Relaxed surfaces of BiCuS (P1)

Miller indices refer to the conventional cell with roughly a = 4.1 Å, b = 5.7 Å, c = 6.4 Å, alpha = 79.9°, beta = 89.9°, gamma = 81.0°. A slab's termination, or an adsorbate's site, needn't be the most stable one. Unless it was free, the lattice is the bulk crystal's, which may come from another functional.

A (001) slab with H added as an adsorbate (8 Bi, 8 Cu, 1 H and 8 S atoms), relaxed in RPBE with the first 14 atoms held:
25
Lattice="-3.0094 5.8005 0 -5.2601 -5.8005 0 0 0 25.2878" pbc="T T F"
S -5.024 -2.289 6.827
S -3.898 3.512 6.827
Cu -7.088 -1.713 7.416
Cu -2.953 -1.713 7.416
Bi -5.266 -4.921 7.578
Bi -4.141 0.879 7.578
Cu -5.181 -1.945 9.244
Cu -4.056 3.856 9.244
Bi -6.205 0.949 9.869
Bi -2.07 0.949 9.869
S -3.115 -2.08 10.252
S -1.99 3.72 10.252
Cu -3.107 -2.43 12.535
Cu -1.982 3.37 12.535
S -4.056 2.881 13.388
S -5.153 -2.828 13.491
Bi -5.268 -5.556 13.988
Bi -4.1 0.183 14.148
Cu -3.095 3.129 15.327
Cu -5.099 -2.593 15.771
Bi -6.264 0.132 16.326
Bi -1.963 0.315 16.385
S -3.032 -2.844 16.746
S -1.742 2.957 17.023
H -3.362 -2.895 18.062

A (001) slab with H added as an adsorbate (8 Bi, 8 Cu, 1 H and 8 S atoms), relaxed in RPBE with the first 14 atoms held:
25
Lattice="-3.0094 5.8005 0 -5.2601 -5.8005 0 0 0 25.2878" pbc="T T F"
S -5.024 -2.289 6.827
S -3.898 3.512 6.827
Cu -7.088 -1.713 7.416
Cu -2.953 -1.713 7.416
Bi -5.266 -4.921 7.578
Bi -4.141 0.879 7.578
Cu -5.181 -1.945 9.244
Cu -4.056 3.856 9.244
Bi -6.205 0.949 9.869
Bi -2.07 0.949 9.869
S -3.115 -2.08 10.252
S -1.99 3.72 10.252
Cu -3.107 -2.43 12.535
Cu -1.982 3.37 12.535
S -5.185 -2.877 13.337
S -4.036 3.196 13.552
Bi -3.99 0.665 14.608
Bi -5.047 -5.298 14.653
Cu -4.102 -2.33 15.151
H -6.38 -2.104 15.839
Cu -4.029 3.764 15.815
Bi -1.916 0.871 16.84
Bi -6.02 1.086 16.895
S -1.986 3.744 16.895
S -2.979 -1.954 16.982

A (001) slab (8 Bi, 8 Cu and 8 S atoms), relaxed in RPBE with the first 14 atoms held:
24
Lattice="-3.0094 5.8005 0 -5.2601 -5.8005 0 0 0 25.2878" pbc="T T F"
S -5.024 -2.289 6.827
S -3.898 3.512 6.827
Cu -7.088 -1.713 7.416
Cu -2.953 -1.713 7.416
Bi -5.266 -4.921 7.578
Bi -4.141 0.879 7.578
Cu -5.181 -1.945 9.244
Cu -4.056 3.856 9.244
Bi -6.205 0.949 9.869
Bi -2.07 0.949 9.869
S -3.115 -2.08 10.252
S -1.99 3.72 10.252
Cu -3.107 -2.43 12.535
Cu -1.982 3.37 12.535
S -5.174 -2.512 13.483
S -4.048 3.285 13.482
Bi -5.026 -4.973 14.611
Bi -3.897 0.825 14.612
Cu -5.199 -1.811 15.728
Cu -4.075 3.987 15.728
S -7.253 -1.685 16.737
S -3.117 -1.687 16.737
Bi -5.986 1.455 16.824
Bi -1.851 1.458 16.827

A (001) slab with Cl added as an adsorbate (8 Bi, 1 Cl, 8 Cu and 8 S atoms), relaxed in RPBE with the first 16 atoms held:
25
Lattice="-3.0094 5.8005 0 -5.2601 -5.8005 0 0 0 25.2878" pbc="T T F"
S -3.066 -2.386 6.009
S -1.941 3.415 6.009
Bi -6.161 0.76 6.341
Bi -2.026 0.76 6.341
Cu -5.128 -2.303 6.959
Cu -4.003 3.498 6.959
Bi -5.223 -5.291 8.639
Bi -4.098 0.51 8.639
S -5.175 -2.654 9.275
S -4.049 3.146 9.275
Cu -3.107 -2.43 10.252
Cu -1.982 3.37 10.252
S -3.115 -2.08 12.535
S -1.99 3.72 12.535
Bi -6.205 0.949 12.919
Bi -2.07 0.949 12.919
Cu -5.215 -2.03 13.626
Cu -4.087 3.809 13.562
Bi -5.224 -4.959 15.257
Bi -4.121 0.907 15.262
S -4.04 3.537 15.84
S -4.964 -2.297 15.912
Cu -7.136 -2.047 16.112
Cu -3.039 -1.445 16.762
Cl -2.513 0.302 18.014
